Relaxed structures: I4/mmm CaO2(001) on Fm-3m CaS(100)

8 cells of CaO2(001) on 5 of CaS(100), with [1-10] along [01-3]; the film is strained by −2.9% and −2.9% in the plane and +3.0% along its normal. The learned potential PET-MAD placed the film on the substrate, for up to three pairs of terminations. DFT then relaxed up to 6 Å on each side of the interface, with the rest of the substrate held and the rest of the film rigid, and the same atoms of each slab alone.

The interface (83 Ca, 96 O and 35 S atoms), relaxed in r2SCAN+rVV10:
214
Lattice="4.0193 8.0386 0 -8.0386 4.0193 0 0 0 51.84" pbc="T T F"
S -2.006 2.008 6.732
S -6.026 6.027 6.732
S -2.006 6.027 6.732
S 2.013 6.027 6.732
S -2.006 10.046 6.732
Ca -4.016 4.017 6.813
Ca 0.003 4.017 6.813
Ca -4.016 8.036 6.813
Ca 0.003 8.036 6.813
Ca -4.016 12.055 6.813
S 0 -0.001 9.607
Ca -2.007 2.009 9.572
S -4.019 4.019 9.607
S 0 4.019 9.607
Ca -6.027 6.028 9.572
Ca -2.007 6.028 9.572
Ca 2.012 6.028 9.572
S -4.019 8.038 9.607
S 0 8.038 9.607
Ca -2.007 10.047 9.572
Ca 0 0 12.429
S -2.01 2.01 12.429
Ca -4.019 4.019 12.429
Ca 0 4.019 12.429
S -6.029 6.029 12.429
S -2.01 6.029 12.429
S 2.01 6.029 12.429
Ca -4.019 8.039 12.429
Ca 0 8.039 12.429
S -2.01 10.048 12.429
S 0 0 15.271
Ca -2.01 2.01 15.271
S -4.019 4.019 15.271
S 0 4.019 15.271
Ca -6.029 6.029 15.271
Ca -2.01 6.029 15.271
Ca 2.01 6.029 15.271
S -4.019 8.039 15.271
S 0 8.039 15.271
Ca -2.01 10.048 15.271
Ca 0 0 18.113
S -2.01 2.01 18.113
Ca -4.019 4.019 18.113
Ca 0 4.019 18.113
S -6.029 6.029 18.113
S -2.01 6.029 18.113
S 2.01 6.029 18.113
Ca -4.019 8.039 18.113
Ca 0 8.039 18.113
S -2.01 10.048 18.113
S 0.001 0.007 20.945
S -4.019 4.016 20.945
S 0.011 4.023 20.945
S -0.01 8.038 20.945
Ca -2.009 2.011 20.951
Ca -6.021 6.032 20.953
Ca -2.006 6.02 20.955
Ca 2.007 6.041 20.955
S -4.019 8.04 20.967
Ca -2.017 10.048 20.953
Ca -0.006 0.041 23.739
Ca -4.013 3.984 23.74
S -2.009 2.014 23.764
Ca 0.051 4.008 23.756
S -5.994 6.033 23.78
S -1.996 5.973 23.791
S 1.999 6.092 23.793
Ca -4.019 8.04 23.781
Ca -0.05 8.058 23.754
S -2.045 10.049 23.78
O 0.483 4.405 26.168
O -0.48 7.686 26.167
O -2.584 3.515 26.431
O -3.611 6.582 26.435
O 2.587 8.573 26.431
O -4.426 9.532 26.442
O -6.534 5.492 26.64
O -1.502 10.621 26.638
Ca -1.557 5.586 26.707
Ca 1.558 6.503 26.71
Ca -0.538 2.511 27.276
Ca -5.567 7.531 27.305
Ca -2.468 8.581 27.299
Ca 0.54 9.578 27.274
Ca -4.535 4.57 27.527
Ca -3.501 11.541 27.529
O 0.421 4.604 27.661
O -0.42 7.483 27.659
O -2.482 3.629 27.943
O -3.481 6.601 27.945
O 2.484 8.461 27.944
O -4.551 9.509 27.952
O -6.596 5.572 28.157
O -1.437 10.539 28.154
O -0.508 2.546 29.919
O -4.51 4.556 29.933
O -1.497 5.554 29.916
O 1.497 6.547 29.916
O -5.534 7.569 29.92
O -2.504 8.55 29.92
O 0.508 9.555 29.919
O -3.527 11.566 29.933
Ca -2.501 3.546 30.652
Ca 0.495 4.556 30.707
Ca -6.537 5.556 30.655
Ca -3.503 6.557 30.672
Ca -0.494 7.543 30.7
Ca 2.502 8.554 30.663
Ca -4.534 9.562 30.659
Ca -1.5 10.562 30.664
O -0.501 2.532 31.422
O -4.521 4.542 31.422
O -1.506 5.547 31.422
O 1.508 6.552 31.422
O -5.525 7.557 31.422
O -2.511 8.561 31.422
O 0.504 9.566 31.422
O -3.516 11.576 31.422
O -2.51 3.537 33.325
O 0.504 4.542 33.325
O -6.529 5.547 33.325
O -3.515 6.552 33.325
O -0.5 7.557 33.325
O 2.514 8.561 33.325
O -4.52 9.566 33.325
O -1.505 10.571 33.325
Ca -0.5 2.533 34.081
Ca -4.519 4.542 34.081
Ca -1.505 5.547 34.081
Ca 1.509 6.552 34.081
Ca -5.524 7.557 34.081
Ca -2.51 8.562 34.081
Ca 0.505 9.567 34.081
Ca -3.515 11.576 34.081
O -2.511 3.537 34.839
O 0.504 4.542 34.839
O -6.53 5.547 34.839
O -3.516 6.552 34.839
O -0.501 7.557 34.839
O 2.513 8.561 34.839
O -4.52 9.566 34.839
O -1.506 10.571 34.839
O -0.5 2.532 36.742
O -4.52 4.542 36.742
O -1.505 5.547 36.742
O 1.509 6.552 36.742
O -5.525 7.556 36.742
O -2.51 8.561 36.742
O 0.504 9.566 36.742
O -3.515 11.576 36.742
Ca -2.51 3.538 37.498
Ca 0.505 4.542 37.498
Ca -6.529 5.547 37.498
Ca -3.515 6.552 37.498
Ca -0.5 7.557 37.498
Ca 2.514 8.562 37.498
Ca -4.519 9.566 37.498
Ca -1.505 10.571 37.498
O -0.501 2.532 38.257
O -4.521 4.542 38.257
O -1.506 5.547 38.257
O 1.508 6.552 38.257
O -5.525 7.557 38.257
O -2.511 8.561 38.257
O 0.504 9.566 38.257
O -3.516 11.576 38.257
O -2.51 3.537 40.159
O 0.504 4.542 40.159
O -6.529 5.547 40.159
O -3.515 6.552 40.159
O -0.5 7.557 40.159
O 2.514 8.561 40.159
O -4.52 9.566 40.159
O -1.505 10.571 40.159
Ca -0.503 2.534 40.899
Ca -4.522 4.543 40.899
Ca -1.508 5.548 40.899
Ca 1.507 6.553 40.899
Ca -5.527 7.558 40.899
Ca -2.512 8.563 40.899
Ca 0.502 9.567 40.899
Ca -3.517 11.577 40.899
O -2.514 3.541 41.667
O 0.501 4.546 41.667
O -6.533 5.551 41.667
O -3.518 6.556 41.667
O -0.504 7.56 41.667
O 2.51 8.565 41.667
O -4.523 9.57 41.667
O -1.509 10.575 41.667
O -0.496 2.523 43.601
O -4.516 4.533 43.601
O -1.501 5.538 43.601
O 1.513 6.543 43.601
O -5.521 7.547 43.601
O -2.506 8.552 43.601
O 0.508 9.557 43.601
O -3.511 11.567 43.601
Ca -2.505 3.529 44.301
Ca 0.509 4.534 44.301
Ca -6.524 5.538 44.301
Ca -3.51 6.543 44.301
Ca -0.496 7.548 44.301
Ca 2.519 8.553 44.301
Ca -4.515 9.558 44.301
Ca -1.5 10.563 44.301
O -0.496 2.523 45.117
O -4.515 4.532 45.117
O -1.501 5.537 45.117
O 1.514 6.542 45.117
O -5.52 7.547 45.117
O -2.506 8.552 45.117
O 0.509 9.557 45.117
O -3.51 11.566 45.117

The strained slab of I4/mmm CaO2(001) alone (48 Ca and 96 O atoms), relaxed in r2SCAN+rVV10:
144
Lattice="4.0193 8.0386 0 -8.0386 4.0193 0 0 0 32" pbc="T T F"
O -2.51 3.538 6.705
O 0.504 4.542 6.705
O -6.53 5.547 6.705
O -3.515 6.552 6.705
O -0.501 7.557 6.705
O 2.514 8.562 6.705
O -4.52 9.567 6.705
O -1.506 10.571 6.705
Ca -0.501 2.532 7.506
Ca -4.52 4.542 7.506
Ca -1.505 5.547 7.506
Ca 1.509 6.552 7.506
Ca -5.525 7.556 7.506
Ca -2.51 8.561 7.506
Ca 0.504 9.566 7.506
Ca -3.515 11.576 7.506
O -2.51 3.537 8.215
O 0.504 4.542 8.215
O -6.529 5.547 8.215
O -3.515 6.551 8.215
O -0.5 7.556 8.215
O 2.514 8.561 8.215
O -4.52 9.566 8.215
O -1.505 10.571 8.215
O -0.503 2.537 10.132
O -4.522 4.546 10.132
O -1.508 5.551 10.132
O 1.507 6.556 10.132
O -5.527 7.561 10.132
O -2.512 8.566 10.132
O 0.502 9.57 10.132
O -3.517 11.58 10.132
Ca -2.512 3.541 10.871
Ca 0.502 4.546 10.871
Ca -6.531 5.551 10.871
Ca -3.517 6.556 10.871
Ca -0.502 7.56 10.871
Ca 2.512 8.565 10.871
Ca -4.522 9.57 10.871
Ca -1.507 10.575 10.871
O -0.502 2.536 11.632
O -4.521 4.545 11.632
O -1.507 5.55 11.632
O 1.508 6.555 11.632
O -5.526 7.56 11.632
O -2.512 8.565 11.632
O 0.503 9.569 11.632
O -3.516 11.579 11.632
O -2.511 3.541 13.535
O 0.504 4.545 13.535
O -6.53 5.55 13.535
O -3.516 6.555 13.535
O -0.501 7.56 13.535
O 2.513 8.565 13.535
O -4.52 9.569 13.535
O -1.506 10.574 13.535
Ca -0.501 2.536 14.29
Ca -4.52 4.546 14.29
Ca -1.506 5.551 14.29
Ca 1.509 6.555 14.29
Ca -5.525 7.56 14.29
Ca -2.51 8.565 14.29
Ca 0.504 9.57 14.29
Ca -3.515 11.579 14.29
O -2.512 3.541 15.049
O 0.503 4.545 15.049
O -6.531 5.55 15.049
O -3.516 6.555 15.049
O -0.502 7.56 15.049
O 2.513 8.565 15.049
O -4.521 9.57 15.049
O -1.507 10.574 15.049
O -0.501 2.536 16.952
O -4.52 4.545 16.952
O -1.506 5.55 16.952
O 1.509 6.555 16.952
O -5.525 7.56 16.952
O -2.511 8.565 16.952
O 0.504 9.57 16.952
O -3.516 11.579 16.952
Ca -2.51 3.541 17.707
Ca 0.504 4.546 17.707
Ca -6.53 5.551 17.707
Ca -3.515 6.555 17.707
Ca -0.501 7.56 17.707
Ca 2.514 8.565 17.707
Ca -4.52 9.57 17.707
Ca -1.506 10.575 17.707
O -0.502 2.536 18.466
O -4.521 4.545 18.466
O -1.507 5.55 18.466
O 1.508 6.555 18.466
O -5.526 7.56 18.466
O -2.512 8.565 18.466
O 0.503 9.569 18.466
O -3.516 11.579 18.466
O -2.511 3.541 20.369
O 0.504 4.545 20.369
O -6.53 5.55 20.369
O -3.516 6.555 20.369
O -0.501 7.56 20.369
O 2.513 8.565 20.369
O -4.52 9.569 20.369
O -1.506 10.574 20.369
Ca -0.503 2.537 21.108
Ca -4.523 4.547 21.108
Ca -1.508 5.551 21.108
Ca 1.506 6.556 21.108
Ca -5.528 7.561 21.108
Ca -2.513 8.566 21.108
Ca 0.501 9.571 21.108
Ca -3.518 11.58 21.108
O -2.514 3.544 21.876
O 0.5 4.549 21.876
O -6.534 5.554 21.876
O -3.519 6.559 21.876
O -0.505 7.564 21.876
O 2.51 8.569 21.876
O -4.524 9.573 21.876
O -1.509 10.578 21.876
O -0.497 2.527 23.811
O -4.516 4.536 23.811
O -1.502 5.541 23.811
O 1.512 6.546 23.811
O -5.521 7.551 23.811
O -2.507 8.556 23.811
O 0.508 9.56 23.811
O -3.512 11.57 23.811
Ca -2.506 3.532 24.51
Ca 0.508 4.537 24.51
Ca -6.525 5.542 24.51
Ca -3.511 6.547 24.51
Ca -0.496 7.551 24.51
Ca 2.518 8.556 24.51
Ca -4.516 9.561 24.51
Ca -1.501 10.566 24.51
O -0.497 2.526 25.326
O -4.516 4.536 25.326
O -1.502 5.541 25.326
O 1.513 6.545 25.326
O -5.521 7.55 25.326
O -2.506 8.555 25.326
O 0.508 9.56 25.326
O -3.511 11.57 25.326
